Relaxed structures: F-43m CdS(110) on R-3m RbTmS2(10-14)

3 cells of CdS(110) on 2 of RbTmS2(10-14), with [1-10] along [1-210]; the film is strained by +1.1% and −3.9% in the plane and +1.1% along its normal. The learned potential PET-MAD placed the film on the substrate, for up to three pairs of terminations. DFT then relaxed up to 6 Å on each side of the interface, with the rest of the substrate held and the rest of the film rigid, and the same atoms of each slab alone.

The interface (33 Cd, 14 Rb, 61 S and 14 Tm atoms), relaxed in r2SCAN+rVV10:
122
Lattice="3.9817 0 0 0 17.7735 0 0 0 56" pbc="T T F"
S 1.992 0.661 7.112
Rb 0.005 6.9 7.054
S 1.992 9.548 7.112
Rb 0.005 15.787 7.054
S 1.991 4.309 7.546
S 1.991 13.196 7.546
Tm 0 2.396 7.558
Tm 0 11.283 7.558
S 0 2.485 10.207
S 0 11.372 10.207
Tm 1.99 4.403 10.312
Rb 1.993 8.766 10.305
Tm 1.99 13.29 10.312
Rb 1.993 17.653 10.305
S 3.981 6.242 10.522
S 3.981 15.129 10.522
S 1.991 4.356 13.098
S 1.991 13.243 13.098
Rb 0 1.751 13.33
Tm 0 6.194 13.33
Rb 0 10.637 13.33
Tm 0 15.081 13.33
S 1.991 8.032 13.562
S 1.991 16.919 13.562
S 0 6.14 16.049
S 0 15.027 16.049
Rb 1.991 3.535 16.281
Tm 1.991 7.978 16.281
Rb 1.991 12.421 16.281
Tm 1.991 16.865 16.281
S 0 0.929 16.512
S 0 9.816 16.512
S 1.991 7.924 19
S 1.991 16.811 19
Tm 0 0.875 19.232
Rb 0 5.319 19.232
Tm 0 9.762 19.232
Rb 0 14.205 19.232
S 1.991 2.713 19.463
S 1.991 11.6 19.463
S 0.001 0.821 21.913
S 0.001 9.746 21.998
Tm 1.992 2.616 22.136
Tm 1.992 11.578 22.24
Rb 1.992 16.096 22.19
Rb 1.992 7.064 22.254
S 0.001 4.504 22.4
S 0.001 13.389 22.507
S 1.992 2.468 24.746
Tm 0.001 4.205 25.067
Rb 3.979 8.674 25.079
S 1.993 11.7 25.213
Tm 0.002 13.608 25.222
S 1.993 15.468 25.254
S 1.992 5.997 25.581
Rb 0.002 0.282 25.843
S 0.002 3.249 27.719
Cd 1.997 10.776 27.793
Cd 1.993 4.83 27.897
S 0.003 14.13 27.932
Cd 1.994 15.635 27.889
S 0.006 9.286 27.983
S 1.994 17.698 29.485
Cd 0.004 1.603 29.663
Cd 0.004 7.686 29.853
S 1.995 6.131 30.004
S 1.996 11.88 30.09
Cd 0.005 13.317 30.329
Cd 1.995 16.586 31.838
S 0.004 2.91 31.863
Cd 1.995 4.524 31.967
S 0.004 8.915 32.056
Cd 1.995 10.386 32.063
S 0.004 15.048 32.087
S 1.995 0.044 34.07
Cd 0.005 1.591 34.072
S 1.995 5.968 34.07
Cd 0.005 7.516 34.072
S 1.995 11.893 34.07
Cd 0.005 13.44 34.072
S 0.004 3.006 36.165
Cd 1.996 4.553 36.167
S 0.004 8.93 36.165
Cd 1.996 10.478 36.167
S 0.004 14.855 36.165
Cd 1.996 16.402 36.167
S 1.995 0.044 38.26
Cd 0.005 1.591 38.261
S 1.995 5.968 38.26
Cd 0.005 7.516 38.261
S 1.995 11.893 38.26
Cd 0.005 13.44 38.261
S 0.004 3.006 40.355
Cd 1.996 4.553 40.356
S 0.004 8.93 40.355
Cd 1.996 10.478 40.356
S 0.004 14.855 40.355
Cd 1.996 16.402 40.356
S 1.995 0.044 42.45
S 1.995 5.968 42.45
S 1.995 11.893 42.45
Cd 0.005 1.591 42.451
Cd 0.005 7.516 42.451
Cd 0.005 13.44 42.451
Cd 1.996 4.505 44.483
Cd 1.996 10.429 44.483
Cd 1.996 16.354 44.483
S 0.005 2.959 44.58
S 0.005 8.883 44.58
S 0.005 14.808 44.58
S 1.997 0.034 46.556
S 1.997 5.959 46.556
S 1.997 11.883 46.556
Cd 0.007 1.575 46.756
Cd 0.007 7.5 46.756
Cd 0.007 13.424 46.756
Cd 1.997 4.118 48.193
Cd 1.997 10.042 48.193
Cd 1.997 15.967 48.193
S 0.007 2.879 48.886
S 0.007 8.803 48.886
S 0.007 14.728 48.886

The strained slab of F-43m CdS(110) alone (33 Cd and 33 S atoms), relaxed in r2SCAN+rVV10:
66
Lattice="3.9817 0 0 0 17.7735 0 0 0 34.56" pbc="T T F"
S 0.007 2.895 6.655
S 0.007 8.82 6.655
S 0.007 14.744 6.655
Cd 1.998 4.135 7.347
Cd 1.998 10.059 7.347
Cd 1.998 15.983 7.347
Cd 0.008 1.592 8.785
Cd 0.008 7.517 8.785
Cd 0.008 13.441 8.785
S 1.998 0.051 8.984
S 1.998 5.975 8.984
S 1.998 11.9 8.984
S 0.006 2.975 10.962
S 0.006 8.899 10.962
S 0.006 14.824 10.962
Cd 1.997 4.521 11.056
Cd 1.997 10.446 11.056
Cd 1.997 16.37 11.056
S 1.996 0.06 13.09
Cd 0.006 1.608 13.091
S 1.996 5.985 13.09
Cd 0.006 7.532 13.091
S 1.996 11.909 13.09
Cd 0.006 13.457 13.091
S 0.005 3.023 15.184
Cd 1.997 4.57 15.186
S 0.005 8.947 15.184
Cd 1.997 10.495 15.186
S 0.005 14.872 15.184
Cd 1.997 16.419 15.186
S 1.996 0.06 17.279
Cd 0.006 1.608 17.281
S 1.996 5.985 17.279
Cd 0.006 7.532 17.281
S 1.996 11.909 17.279
Cd 0.006 13.457 17.281
S 0.005 3.023 19.374
Cd 1.997 4.57 19.375
S 0.005 8.947 19.374
Cd 1.997 10.495 19.375
S 0.005 14.872 19.374
Cd 1.997 16.419 19.375
S 1.996 0.06 21.469
Cd 0.006 1.608 21.47
S 1.996 5.985 21.469
Cd 0.006 7.532 21.47
S 1.996 11.909 21.469
Cd 0.006 13.457 21.47
Cd 1.997 4.521 23.502
Cd 1.997 10.446 23.502
Cd 1.997 16.37 23.502
S 0.006 2.975 23.599
S 0.006 8.9 23.599
S 0.006 14.824 23.599
S 1.998 0.051 25.576
S 1.998 5.975 25.576
S 1.998 11.9 25.576
Cd 0.008 1.592 25.776
Cd 0.008 7.516 25.776
Cd 0.008 13.441 25.776
Cd 1.998 4.135 27.212
Cd 1.998 10.059 27.212
Cd 1.998 15.983 27.212
S 0.008 2.896 27.905
S 0.008 8.82 27.905
S 0.008 14.745 27.905
